Relaxed structures from a DFT study of an N vacancy near the interface of SiO2 on Si3N4

They can include metastable forms and reference structures, such as a clean host or a free molecule. Learned potentials proposed many of the starting structures, and made any amorphous part.

A periodic cell (H22N161O150Si194, charge +1), relaxed in HSE06:
527
Lattice="11.3 11.3 0 -11.3 11.3 0 0.0291 0.0511 25.4063" pbc="T T T"
O -4.993 10.145 0.144
O 6.3 10.15 0.143
Si -4.428 8.626 0.248
Si 6.864 8.631 0.245
Si -8.079 9.727 0.308
Si 3.213 9.73 0.314
O -0.797 10.588 0.329
O 10.501 10.59 0.318
N 1.792 17.772 0.347
O -2.288 5.899 0.369
N 1.785 6.466 0.356
N -0.584 7.869 0.446
O -2.301 17.213 0.366
N -0.58 19.172 0.433
Si -1.671 2.259 0.699
Si -1.664 13.555 0.696
O 4.998 5.923 0.791
N -7.102 8.367 0.815
N 4.191 8.369 0.816
O 5.007 17.222 0.801
O -0.217 2.948 0.944
N 1.676 9.263 0.886
O -0.213 14.25 0.946
N 1.681 20.565 0.874
Si 1.155 2.027 1.058
N -7.519 11.144 1.089
N 3.775 11.147 1.094
Si 1.159 13.33 1.069
Si -5.172 16.099 1.079
Si 6.138 16.097 1.097
N -2.995 3.104 1.317
Si 3.481 3.835 1.33
Si -5.788 10.911 1.286
Si 5.507 10.915 1.289
N -2.998 14.398 1.292
Si 3.486 15.138 1.34
Si -1.29 6.613 1.422
Si -1.292 17.923 1.409
N -5.03 12.338 1.624
N 6.269 12.341 1.63
O -8.745 13.847 1.68
O 2.557 13.853 1.697
N -6.209 14.815 1.725
N 5.094 14.817 1.741
N -4.667 7.965 1.835
N 6.622 7.966 1.83
N -2.033 12.176 1.831
N 9.263 12.172 1.823
Si -0.676 11.131 1.886
Si 10.621 11.132 1.876
N -0.099 5.506 2.025
Si 1.52 6.13 1.978
N -0.097 16.816 2.006
Si 1.524 17.439 1.969
Si -3.523 12.899 2.077
Si 7.777 12.9 2.087
N 0.682 0.882 2.208
N 0.679 12.187 2.22
N 2.717 4.965 2.343
N 2.717 16.273 2.344
N -4.183 5.282 2.449
Si -6.263 8.418 2.376
Si 5.029 8.42 2.377
N -4.187 16.583 2.425
Si 1.3 9.191 2.579
Si 1.304 20.495 2.567
Si -5.78 13.459 2.723
Si 5.52 13.457 2.734
Si -3.261 3.892 2.832
N -6.093 10.057 2.803
N 5.203 10.058 2.804
Si -3.264 15.195 2.8
N -0.317 21.074 2.844
N -2.147 7.102 2.914
N -0.318 9.776 2.859
Si -7.542 11.021 2.881
Si 3.753 11.02 2.887
Si -3.909 18.222 2.945
N -2.154 18.414 2.896
H -1.028 20.357 2.933
Si -3.901 6.924 2.96
H -1.031 9.061 2.95
N 1.466 7.541 3.09
N 1.475 18.847 3.079
N -4.223 13.849 3.413
N 7.076 13.842 3.428
Si -0.321 4.614 3.479
H 3.606 6.906 3.478
N -8.914 10.181 3.505
N 2.379 10.184 3.512
Si -0.322 15.922 3.455
H 3.632 18.181 3.464
N -6.995 12.568 3.631
N 4.305 12.564 3.639
N 0.876 3.418 3.746
N -6.893 7.485 3.689
N 4.394 7.495 3.694
N 0.872 14.728 3.745
N -1.808 15.145 3.735
Si 0.709 1.688 3.818
N -1.807 3.841 3.775
Si 2.38 4.234 3.849
Si 0.705 12.995 3.829
Si 2.376 15.54 3.848
H -1.561 1.898 4.095
H -1.577 13.167 4.087
N -0.841 1.271 4.421
N -0.84 12.585 4.448
Si -1.643 6.709 4.55
Si -1.65 18.023 4.529
N -4.472 7.365 4.588
N 6.813 7.363 4.572
N -0.144 17.304 4.645
N 2.411 5.659 4.735
N -0.142 5.983 4.672
Si 1.337 6.909 4.734
N 2.408 16.964 4.738
Si 1.34 18.218 4.721
N -9.346 12.432 4.898
N 1.953 12.438 4.905
N 3.425 3.518 5.001
N 3.427 14.821 4.992
Si -9.412 10.709 5.084
Si 1.883 10.712 5.093
Si -7.783 13.154 5.1
Si 3.517 13.159 5.103
N -2.86 16.848 5.102
N -2.846 5.546 5.151
Si -6.057 7.198 5.156
Si 5.233 7.206 5.159
H -3.881 13.76 5.195
H 7.414 13.767 5.198
Si -2.268 15.315 5.45
Si -2.259 4.011 5.503
N 0.313 21.688 5.641
N 0.316 10.409 5.67
Si 10.258 11.583 5.735
Si -1.026 11.608 5.774
N -2.06 19.081 5.844
Si -3.514 6.843 5.933
N -2.039 7.78 5.852
Si -3.524 18.131 5.904
Si 3.286 4.975 5.971
N 4.841 5.673 6.037
N -3.24 14.011 5.958
N 8.049 14.008 5.969
Si 3.311 16.28 5.956
N 4.867 16.959 6.019
N 1.86 7.68 6.224
N -8.244 10.135 6.239
N 3.059 10.126 6.232
N 1.852 18.99 6.216
N -2.391 10.685 6.273
N 8.893 10.674 6.255
H -0.448 16.302 6.348
H -5.759 10.655 6.44
H 5.551 10.683 6.381
H -0.504 4.996 6.523
N -6.244 8.267 6.551
N 5.079 8.286 6.556
N -1.122 15.607 6.646
N -7.133 12.824 6.68
N 4.163 12.827 6.688
N -1.158 4.259 6.757
Si -7.95 8.517 6.793
Si 3.357 8.511 6.798
Si -2.014 9.088 6.891
Si 4.276 11.118 6.938
Si -2.046 20.391 6.883
Si -7.036 11.125 6.967
N -0.615 0.823 7.278
N -0.576 12.151 7.313
Si 0.332 21.923 7.336
N 2.222 5.129 7.372
N -4.305 6.551 7.404
Si 0.348 10.638 7.372
N 2.296 16.458 7.378
Si -5.511 16.57 7.426
Si 5.785 16.568 7.433
N -4.296 17.86 7.383
Si -3.839 13.789 7.545
Si 7.445 13.787 7.551
N -5.247 14.836 7.644
Si 1.824 6.77 7.749
N -3.617 9.162 7.733
Si -3.336 10.895 7.742
N 6.045 14.837 7.659
Si 1.841 18.079 7.734
Si -4.979 8.133 7.843
Si 6.362 8.155 7.833
N 7.742 9.206 7.834
Si 8.078 10.976 7.821
N -0.549 9.287 7.948
N -4.519 12.173 7.92
N 6.783 12.158 7.915
N -0.592 20.606 7.961
N -9.718 11.496 8.118
N 1.631 11.512 8.123
Si -6.642 13.844 8.076
Si 4.675 13.828 8.091
Si -1.042 15.095 8.231
N 3.18 7.659 8.321
N 0.595 14.459 8.267
N 3.163 18.989 8.327
N 0.517 3.078 8.45
Si -1.115 3.718 8.357
Si 0.533 12.795 8.395
Si 0.415 1.413 8.458
N -2.371 14.02 8.496
N -2.431 2.622 8.55
Si 1.905 4.028 8.642
Si 1.973 15.353 8.633
N -7.116 10.841 8.698
N 4.214 10.808 8.665
N 4.909 5.515 8.849
N 0.575 6.948 8.945
N -8.062 14.381 8.859
N 3.285 14.386 8.905
N 4.902 16.842 8.853
N 0.581 18.238 8.929
N -2.431 11.162 9.177
Si 5.657 11.629 9.178
Si -5.66 11.671 9.23
Si 0.238 8.604 9.289
Si 0.225 19.895 9.267
Si 4.323 6.997 9.421
N 5.669 8.101 9.439
Si -8.747 10.963 9.393
Si 2.594 10.968 9.405
Si 9.159 12.419 9.438
Si 4.301 18.317 9.435
N -5.682 8.148 9.457
Si -1.889 12.754 9.558
N -1.085 16.168 9.585
H -6.016 16.253 9.603
H 5.281 16.287 9.61
N -1.102 4.836 9.661
N -6.249 13.149 9.706
N 5.092 13.103 9.717
N 1.702 9.545 9.836
N 1.664 20.833 9.844
N -0.44 0.937 9.917
N -0.212 12.568 9.953
H -1.995 5.031 10.09
N 1.704 4.841 10.163
Si 0.241 5.743 10.217
N 6.528 10.596 10.204
H -1.835 15.95 10.225
N 1.721 16.125 10.17
Si 0.26 17.023 10.183
N -4.84 10.657 10.286
Si -7.791 13.592 10.388
Si 3.575 13.579 10.428
N -9.003 12.309 10.606
Si -3.255 11.196 10.666
N 2.409 12.29 10.65
Si -5.42 9.142 10.828
Si 6.003 9.074 10.786
N -0.381 8.697 10.887
N 8.242 12.776 10.901
N -0.425 19.956 10.866
N 3.895 6.497 11.019
N -2.853 12.891 10.958
N 3.865 17.793 11.03
H -2.519 18.265 10.999
H -2.469 7.042 11.067
Si 0.569 0.797 11.292
Si 2.935 5.034 11.332
Si 1.19 9.23 11.436
Si 7.29 11.441 11.44
Si 0.65 12.169 11.351
Si 2.947 16.316 11.35
Si 1.157 20.496 11.438
N -7.666 14.764 11.691
N 3.683 14.765 11.732
Si -1.323 18.766 11.671
Si -1.296 7.56 11.786
O 7.246 8.737 11.845
N -0.132 17.532 11.847
N -0.085 6.292 11.857
O -4.235 8.756 11.906
N -6.817 9.171 11.893
N 4.632 9.165 11.855
N -10.415 10.653 12.243
N 0.954 10.69 12.243
N -2.591 10.78 12.221
Si -7.523 7.645 12.302
Si 3.824 7.671 12.272
N 8.721 10.893 12.338
N 2.106 8.068 12.375
Si 9.144 12.594 12.377
N 2.037 19.321 12.383
N -0.479 1.694 12.481
Si -2.214 12.493 12.472
N -0.503 12.918 12.577
N 6.089 11.415 12.723
O 2.281 5.454 12.77
O 2.241 16.724 12.778
Si 1.218 6.665 12.925
O -5.74 16.012 12.946
O 5.581 16.091 12.921
Si 1.171 17.92 12.923
Si 8.157 9.499 12.977
Si -3.851 9.95 12.986
N -5.205 11.068 13.011
Si 4.76 10.351 13.139
Si -6.822 14.802 13.236
N -1.845 19.524 13.231
N -1.669 8.193 13.33
Si -6.674 10.242 13.29
Si 4.517 14.89 13.296
O -8.047 11.091 13.446
O 3.342 11.098 13.385
H -1.095 9.002 13.541
O 8.074 13.199 13.484
O -3.275 12.979 13.631
O -5.927 13.521 13.568
H -1.044 20.01 13.64
N -6.638 7.085 13.742
N 4.705 7.096 13.716
Si -9.609 10.761 13.734
Si 1.78 10.783 13.721
O 5.445 13.686 13.805
Si -5.282 6.001 13.905
O -3.833 6.783 13.888
Si -4.793 12.456 13.926
Si 6.606 12.605 13.881
Si -5.349 17.215 13.935
O -3.833 17.924 13.925
Si 0.113 1.943 14.065
Si 0.133 13.21 14.117
O 1.094 3.196 14.244
O 1.083 14.5 14.287
O 0.943 6.947 14.507
Si -2.876 7.971 14.521
O -10.319 11.957 14.499
O 1.098 11.979 14.515
O 0.767 18.25 14.472
O 3.559 3.715 14.591
N 7.683 9.344 14.63
N -3.727 9.464 14.637
O 3.54 15.093 14.613
Si -2.933 19.074 14.629
O 1.524 9.515 14.659
N 5.037 9.653 14.72
O 1.431 20.778 14.66
N -6.448 9.577 14.886
O -1.095 2.049 15.111
Si -6.785 7.95 15.228
Si 4.62 8.048 15.151
O -1.057 13.313 15.183
O -5.105 5.198 15.31
O 6.653 11.817 15.293
Si 2.21 3.331 15.431
Si 1.608 8.114 15.435
O -4.895 11.856 15.443
O -5.208 16.465 15.368
Si 1.504 19.368 15.432
Si 6.436 10.222 15.534
Si 2.217 14.641 15.455
Si -5.006 10.221 15.617
O 3.163 7.836 15.779
O 3.023 18.97 15.759
O -2.043 18.956 15.932
O -2.181 7.799 15.964
O 5.721 7.488 16.249
O -8.925 13.204 16.236
O -5.697 7.421 16.33
O 2.401 13.223 16.274
O 1.577 4.44 16.475
O 1.591 15.735 16.517
Si -1.059 1.972 16.722
Si -4.975 5.998 16.706
Si -4.999 17.323 16.722
O -0.793 5.831 16.823
Si -1.035 13.218 16.787
O 0.9 8.257 16.867
O -0.797 17.022 16.879
O 0.819 19.554 16.87
O 6.222 10.044 17.14
O 8.757 12.877 17.145
O 0.075 0.947 17.226
Si -2 6.819 17.234
O -5.132 10.002 17.227
O -2.534 12.856 17.186
O -3.481 6.135 17.317
O 0.105 12.186 17.258
O -3.482 17.438 17.291
Si -1.966 18.036 17.279
O -0.684 3.374 17.374
Si 0.217 4.696 17.372
Si -9.621 12.207 17.368
Si 1.711 12.195 17.387
Si 0.251 15.929 17.44
O -9.336 10.584 17.485
O 2.018 10.579 17.5
O -0.623 14.593 17.484
O 5.479 16.44 17.736
O -5.835 16.531 17.808
Si 1.256 9.258 18.106
Si 1.227 20.555 18.1
O -6.63 14.147 18.36
O 4.704 14.109 18.384
Si 8.002 13.118 18.541
Si -5.455 10.804 18.608
Si 5.875 10.796 18.554
Si -3.327 13.127 18.556
O -4.032 14.591 18.553
O 7.299 14.575 18.585
O -1.64 7.527 18.656
O -0.181 9.687 18.725
O -6.91 11.5 18.73
O 4.419 11.483 18.704
O -4.465 12.042 18.712
O 6.868 12.025 18.682
O -9.038 12.888 18.716
O 2.285 12.868 18.745
Si 5.821 15.23 18.735
Si -5.505 15.252 18.74
O -1.624 18.79 18.67
O -0.203 20.985 18.732
O 0.537 5.056 18.896
O 0.571 16.357 18.941
Si 3.855 12.948 19.128
Si -7.47 12.975 19.111
O 2.12 8.401 19.199
O 2.1 19.69 19.183
Si -1.311 8.858 19.543
Si -1.306 20.134 19.557
O 9.073 12.812 19.7
O -2.266 12.851 19.732
O -2.727 9.595 19.77
O 8.573 9.554 19.762
O 6.063 9.831 19.847
O -5.255 9.864 19.916
O 3.836 6.558 20.226
O -5.557 15.917 20.2
O 5.762 15.946 20.171
O 3.842 17.865 20.22
Si 0.721 4.961 20.494
Si 2.504 7.464 20.485
Si 0.751 16.258 20.538
Si 2.51 18.77 20.481
O 1.836 3.814 20.714
O -7.377 13.425 20.655
O 3.946 13.397 20.675
O 1.86 15.103 20.746
Si 7.366 9.833 20.822
Si -3.924 9.851 20.85
O 1.3 6.435 20.895
O 1.323 17.737 20.927
Si 4.834 5.607 21.1
O -0.693 8.757 21.05
Si 4.852 16.916 21.087
O -0.684 20.038 21.058
Si 8.968 12.286 21.229
O -0.655 4.537 21.291
Si -2.333 12.301 21.255
O -0.633 15.841 21.321
Si 3.124 3.242 21.504
O -3.632 11.331 21.494
O 7.659 11.32 21.45
Si 3.158 14.528 21.519
O 10.229 11.349 21.599
O -1.063 11.366 21.602
O 2.862 8.444 21.733
O 2.87 19.767 21.714
O 3.983 4.536 21.971
O -5.502 6.539 21.985
O 5.787 6.526 21.994
O -4.034 8.713 21.998
O 7.239 8.708 21.981
O 8.957 13.695 22.03
O 4.022 15.828 21.96
Si -0.466 9.964 22.141
O -2.33 13.704 22.067
Si -0.464 21.255 22.144
O -10.19 10.266 22.376
O 1.112 10.263 22.374
Si -1.269 3.544 22.461
Si -1.248 14.846 22.487
O -8.657 13.749 22.799
O 2.679 13.749 22.824
Si -4.484 7.409 22.878
Si 6.805 7.407 22.875
O -0.026 2.682 23.003
Si -9.116 9.209 22.966
Si 2.176 9.203 22.974
O -0.004 13.978 23.018
O -3.208 6.491 23.286
O -3.213 17.794 23.278
O -1.174 9.467 23.501
O -1.18 20.758 23.497
Si 1.4 2.938 23.677
O -1.987 4.324 23.687
O 1.453 4.615 23.748
Si 1.425 14.234 23.688
O -1.966 15.637 23.706
O 1.47 15.914 23.745
O 1.263 8.146 23.804
O 1.273 19.446 23.791
O 3.667 6.548 24.018
O 3.682 17.842 24.018
O -8.082 9.825 24.063
O 3.209 9.825 24.069
Si -2.969 5.365 24.442
N -5.184 7.788 24.397
N 6.108 7.793 24.393
Si -2.971 16.672 24.438
Si 2.534 5.502 24.589
Si 2.546 16.802 24.589
H -1.756 13.122 24.731
H 9.523 13.14 24.731
O 1.504 1.889 24.907
O 1.52 13.189 24.921
O -4.374 4.764 25.033
O -4.378 16.068 25.018
Si -6.586 7.162 25.142
Si 4.703 7.168 25.138
Si -1.34 9.269 25.093
Si -1.345 20.57 25.09
O 3.35 4.238 25.19
O 3.356 15.537 25.198
Si 1.07 7.988 25.395
O -2.857 8.887 25.36
O 8.438 8.889 25.362
Si 1.074 19.291 25.382
